Relaxed structures from a DFT study of these cases, among others:
- the reaction 1/2 I2(g) → I(surface) on initially bare Cu(110), after adsorbing 1.4 I per nm²
- the reaction I(g) → I(surface) on initially bare Cu(110), after adsorbing 1.4 I per nm²
- the reaction HI(g) → I(surface) + 1/2 H2(g) on initially bare Cu(110), after adsorbing 1.4 I per nm²
- the removal of one surface atom as Cu(g) on initially bare Cu(110), after adsorbing 1.4 I per nm²
- the removal of one surface atom as CuI(g) on initially bare Cu(110), after adsorbing 1.4 I per nm²
- the removal of one surface atom as Cu(g) on bare Cu(110)
- the reaction 1/2 I2(g) → I(surface) on initially bare Cu(110), after adsorbing 2.8 I per nm²
- the reaction I(g) → I(surface) on initially bare Cu(110), after adsorbing 2.8 I per nm²

They can include metastable forms and reference structures, such as a clean host or a free molecule. Learned potentials proposed many of the starting structures, and made any amorphous part.

A coverage's candidates (Cu64I), relaxed in r2SCAN+rVV10 with the first 24 atoms held:
65
Lattice="10.07 0 0 0 7.1206 0 0 0 28" pbc="T T F"
Cu 1.259 1.78 2
Cu 3.776 1.78 2
Cu 6.294 1.78 2
Cu 8.811 1.78 2
Cu 1.259 5.34 2
Cu 3.776 5.34 2
Cu 6.294 5.34 2
Cu 8.811 5.34 2
Cu 0 0 3.259
Cu 2.518 0 3.259
Cu 5.035 0 3.259
Cu 7.552 0 3.259
Cu 0 3.56 3.259
Cu 2.518 3.56 3.259
Cu 5.035 3.56 3.259
Cu 7.552 3.56 3.259
Cu 1.259 1.78 4.517
Cu 3.776 1.78 4.517
Cu 6.294 1.78 4.517
Cu 8.811 1.78 4.517
Cu 1.259 5.34 4.517
Cu 3.776 5.34 4.517
Cu 6.294 5.34 4.517
Cu 8.811 5.34 4.517
Cu 0 0 5.771
Cu 2.517 0.003 5.775
Cu 5.035 0.003 5.775
Cu 7.552 0 5.771
Cu 0 3.56 5.771
Cu 2.517 3.558 5.775
Cu 5.035 3.558 5.775
Cu 7.552 3.56 5.771
Cu 1.258 1.78 7.032
Cu 3.775 1.78 7.031
Cu 6.292 1.78 7.032
Cu 8.81 1.78 7.034
Cu 1.26 5.34 7.023
Cu 3.775 5.34 7.017
Cu 6.29 5.34 7.023
Cu 8.81 5.34 7.039
Cu 0.001 0.013 8.27
Cu 2.513 0.014 8.286
Cu 5.037 0.014 8.286
Cu 7.548 0.013 8.27
Cu 0.001 3.547 8.27
Cu 2.513 3.546 8.286
Cu 5.037 3.546 8.286
Cu 7.548 3.547 8.27
Cu 1.238 5.34 9.54
Cu 3.773 5.34 9.469
Cu 6.31 5.34 9.54
Cu 1.276 1.78 9.624
Cu 3.774 1.78 9.599
Cu 6.271 1.78 9.624
Cu 8.809 1.78 9.582
Cu 8.809 5.34 9.57
Cu 7.554 3.565 10.711
Cu 10.062 3.565 10.711
Cu 7.554 7.116 10.711
Cu 10.063 7.116 10.711
Cu 2.511 3.588 10.761
Cu 5.035 3.588 10.761
Cu 2.511 7.093 10.761
Cu 5.035 7.093 10.761
I 3.776 5.337 12.524

A coverage's candidates (Cu64I2), relaxed in r2SCAN+rVV10 with the first 24 atoms held:
66
Lattice="10.07 0 0 0 7.1206 0 0 0 28" pbc="T T F"
Cu 1.259 1.78 2
Cu 3.776 1.78 2
Cu 6.294 1.78 2
Cu 8.811 1.78 2
Cu 1.259 5.34 2
Cu 3.776 5.34 2
Cu 6.294 5.34 2
Cu 8.811 5.34 2
Cu 0 0 3.259
Cu 2.518 0 3.259
Cu 5.035 0 3.259
Cu 7.552 0 3.259
Cu 0 3.56 3.259
Cu 2.518 3.56 3.259
Cu 5.035 3.56 3.259
Cu 7.552 3.56 3.259
Cu 1.259 1.78 4.517
Cu 3.776 1.78 4.517
Cu 6.294 1.78 4.517
Cu 8.811 1.78 4.517
Cu 1.259 5.34 4.517
Cu 3.776 5.34 4.517
Cu 6.294 5.34 4.517
Cu 8.811 5.34 4.517
Cu 0 3.564 5.776
Cu 2.518 3.564 5.776
Cu 5.035 3.564 5.776
Cu 7.553 3.564 5.776
Cu 0 7.117 5.776
Cu 2.518 7.117 5.776
Cu 5.035 7.117 5.776
Cu 7.553 7.117 5.776
Cu 1.259 1.78 7.02
Cu 3.776 1.78 7.011
Cu 6.294 1.78 7.02
Cu 8.812 1.78 7.011
Cu 1.259 5.34 7.029
Cu 3.776 5.34 7.03
Cu 6.294 5.34 7.029
Cu 8.811 5.34 7.03
Cu 2.523 3.588 8.287
Cu 5.03 3.588 8.287
Cu 7.558 3.588 8.287
Cu 10.065 3.588 8.287
Cu 2.523 7.093 8.287
Cu 5.03 7.093 8.287
Cu 7.558 7.093 8.287
Cu 10.065 7.093 8.287
Cu 1.259 1.78 9.457
Cu 3.777 1.78 9.495
Cu 6.294 1.78 9.457
Cu 8.812 1.78 9.495
Cu 1.259 5.34 9.601
Cu 6.295 5.34 9.601
Cu 3.777 5.34 9.674
Cu 8.812 5.34 9.674
Cu 0.005 0.041 10.754
Cu 2.514 0.041 10.754
Cu 5.04 0.041 10.753
Cu 7.549 0.041 10.754
Cu 0.005 3.519 10.754
Cu 2.514 3.519 10.754
Cu 5.04 3.519 10.753
Cu 7.549 3.519 10.754
I 1.263 1.778 12.543
I 6.299 1.778 12.543

A coverage's candidates (Cu64I4), relaxed in r2SCAN+rVV10 with the first 24 atoms held:
68
Lattice="10.07 0 0 0 7.1206 0 0 0 28" pbc="T T F"
Cu 1.259 1.78 2
Cu 3.776 1.78 2
Cu 6.294 1.78 2
Cu 8.811 1.78 2
Cu 1.259 5.34 2
Cu 3.776 5.34 2
Cu 6.294 5.34 2
Cu 8.811 5.34 2
Cu 0 0 3.259
Cu 2.518 0 3.259
Cu 5.035 0 3.259
Cu 7.552 0 3.259
Cu 0 3.56 3.259
Cu 2.518 3.56 3.259
Cu 5.035 3.56 3.259
Cu 7.552 3.56 3.259
Cu 1.259 1.78 4.517
Cu 3.776 1.78 4.517
Cu 6.294 1.78 4.517
Cu 8.811 1.78 4.517
Cu 1.259 5.34 4.517
Cu 3.776 5.34 4.517
Cu 6.294 5.34 4.517
Cu 8.811 5.34 4.517
Cu -0.001 0 5.776
Cu 2.517 0 5.776
Cu 5.035 0 5.776
Cu 7.552 0 5.776
Cu 0 3.56 5.776
Cu 2.517 3.56 5.776
Cu 5.035 3.56 5.776
Cu 7.552 3.56 5.776
Cu 1.258 1.78 7.028
Cu 3.775 1.78 6.997
Cu 6.293 1.78 7.029
Cu 8.81 1.78 6.997
Cu 1.258 5.34 6.997
Cu 3.775 5.34 7.028
Cu 6.293 5.34 6.997
Cu 8.81 5.34 7.028
Cu 2.516 0 8.286
Cu 5.034 0 8.286
Cu 7.551 0 8.286
Cu 10.069 0 8.286
Cu 2.516 3.56 8.286
Cu 5.034 3.56 8.286
Cu 7.551 3.56 8.286
Cu 10.069 3.56 8.286
Cu 1.256 1.78 9.53
Cu 3.775 1.78 9.501
Cu 6.291 1.78 9.531
Cu 8.809 1.78 9.501
Cu 1.257 5.34 9.5
Cu 3.773 5.34 9.528
Cu 6.292 5.34 9.5
Cu 8.809 5.34 9.53
Cu 7.55 0 10.774
Cu 10.068 -0.001 10.774
Cu 2.515 3.561 10.774
Cu 5.032 3.563 10.773
Cu 7.55 3.56 10.774
Cu 10.068 3.561 10.774
Cu 2.516 7.12 10.774
Cu 5.033 7.118 10.774
I 1.264 1.779 12.546
I 6.301 1.779 12.546
I 3.782 5.339 12.547
I 8.817 5.339 12.547

A coverage's candidates (Cu64I6), relaxed in r2SCAN+rVV10 with the first 24 atoms held:
70
Lattice="10.07 0 0 0 7.1206 0 0 0 28" pbc="T T F"
Cu 1.259 1.78 2
Cu 3.776 1.78 2
Cu 6.294 1.78 2
Cu 8.811 1.78 2
Cu 1.259 5.34 2
Cu 3.776 5.34 2
Cu 6.294 5.34 2
Cu 8.811 5.34 2
Cu 0 0 3.259
Cu 2.518 0 3.259
Cu 5.035 0 3.259
Cu 7.552 0 3.259
Cu 0 3.56 3.259
Cu 2.518 3.56 3.259
Cu 5.035 3.56 3.259
Cu 7.552 3.56 3.259
Cu 1.259 1.78 4.517
Cu 3.776 1.78 4.517
Cu 6.294 1.78 4.517
Cu 8.811 1.78 4.517
Cu 1.259 5.34 4.517
Cu 3.776 5.34 4.517
Cu 6.294 5.34 4.517
Cu 8.811 5.34 4.517
Cu 0.001 0.002 5.783
Cu 5.031 0 5.755
Cu 0.007 3.558 5.776
Cu 2.515 3.56 5.785
Cu 5.033 3.562 5.773
Cu 7.552 3.564 5.776
Cu 2.511 7.119 5.765
Cu 7.558 7.117 5.768
Cu 3.773 1.778 7.027
Cu 6.295 1.778 7.014
Cu 8.813 1.778 7.023
Cu 1.258 5.327 7.041
Cu 3.771 5.342 7.027
Cu 6.298 5.343 7.033
Cu 8.813 5.339 7.028
Cu 1.26 1.793 7.054
Cu 5.048 7.108 8.24
Cu 2.499 0.003 8.269
Cu 2.525 3.561 8.342
Cu 5.04 3.575 8.281
Cu 7.553 3.56 8.282
Cu 10.049 3.559 8.309
Cu 0.006 7.11 8.301
Cu 7.563 7.115 8.283
Cu 3.784 1.772 9.506
Cu 6.289 1.767 9.482
Cu 8.81 1.753 9.539
Cu 1.273 5.341 9.535
Cu 3.763 5.374 9.529
Cu 1.264 1.763 9.56
Cu 6.312 5.356 9.571
Cu 8.799 5.352 9.591
Cu 5.045 3.55 10.708
Cu 7.542 3.547 10.757
Cu 10.065 3.57 10.81
Cu 7.496 7.117 10.825
Cu 10.069 7.076 10.813
Cu 2.579 3.593 10.871
I 4.517 0.001 11.397
Cu 8.627 5.33 12.136
I 1.365 1.665 12.246
Cu 6.25 5.212 12.176
I 7.743 1.827 12.624
I 1.009 5.295 12.655
I 4.313 3.685 13.131
I 7.478 5.591 14.433

A coverage's candidates (Cu64I8), relaxed in r2SCAN+rVV10 with the first 24 atoms held:
72
Lattice="10.07 0 0 0 7.1206 0 0 0 28" pbc="T T F"
Cu 1.259 1.78 2
Cu 3.776 1.78 2
Cu 6.294 1.78 2
Cu 8.811 1.78 2
Cu 1.259 5.34 2
Cu 3.776 5.34 2
Cu 6.294 5.34 2
Cu 8.811 5.34 2
Cu 0 0 3.259
Cu 2.518 0 3.259
Cu 5.035 0 3.259
Cu 7.552 0 3.259
Cu 0 3.56 3.259
Cu 2.518 3.56 3.259
Cu 5.035 3.56 3.259
Cu 7.552 3.56 3.259
Cu 1.259 1.78 4.517
Cu 3.776 1.78 4.517
Cu 6.294 1.78 4.517
Cu 8.811 1.78 4.517
Cu 1.259 5.34 4.517
Cu 3.776 5.34 4.517
Cu 6.294 5.34 4.517
Cu 8.811 5.34 4.517
Cu 5.033 0.004 5.768
Cu 7.558 0 5.759
Cu 10.067 0.002 5.781
Cu 0.001 3.559 5.776
Cu 2.512 3.559 5.777
Cu 5.038 3.558 5.778
Cu 7.551 3.562 5.78
Cu 2.514 7.118 5.761
Cu 1.26 1.783 7.043
Cu 3.767 1.782 7.016
Cu 6.303 1.779 7.039
Cu 8.803 1.787 7.025
Cu 1.262 5.329 7.019
Cu 3.771 5.337 7.021
Cu 6.299 5.345 7.017
Cu 8.81 5.339 7.04
Cu 5.046 7.118 8.238
Cu 7.574 0 8.282
Cu 2.514 3.544 8.33
Cu 5.046 3.564 8.288
Cu 7.546 3.578 8.318
Cu 10.058 3.553 8.291
Cu 0.003 7.116 8.293
Cu 2.496 7.119 8.268
Cu 3.793 1.779 9.492
Cu 8.807 1.758 9.52
Cu 1.261 5.332 9.51
Cu 3.721 5.32 9.518
Cu 6.294 5.374 9.524
Cu 1.265 1.751 9.562
Cu 6.319 1.771 9.558
Cu 8.81 5.372 9.567
Cu 0.048 3.54 10.785
Cu 2.569 3.527 10.841
Cu 5.06 3.576 10.755
Cu 7.564 3.6 10.775
Cu 0.004 7.106 10.785
I 4.743 7.09 11.13
I 1.288 1.616 12.325
I 9.057 5.333 12.393
I 7.488 1.794 12.557
I 4.031 4.093 13.068
Cu 5.559 2.584 14.479
Cu 7.796 1.862 15.222
I 4.808 0.306 15.271
Cu 7.145 6.569 15.53
I 9.507 0.209 15.909
I 6.881 4.033 16.179
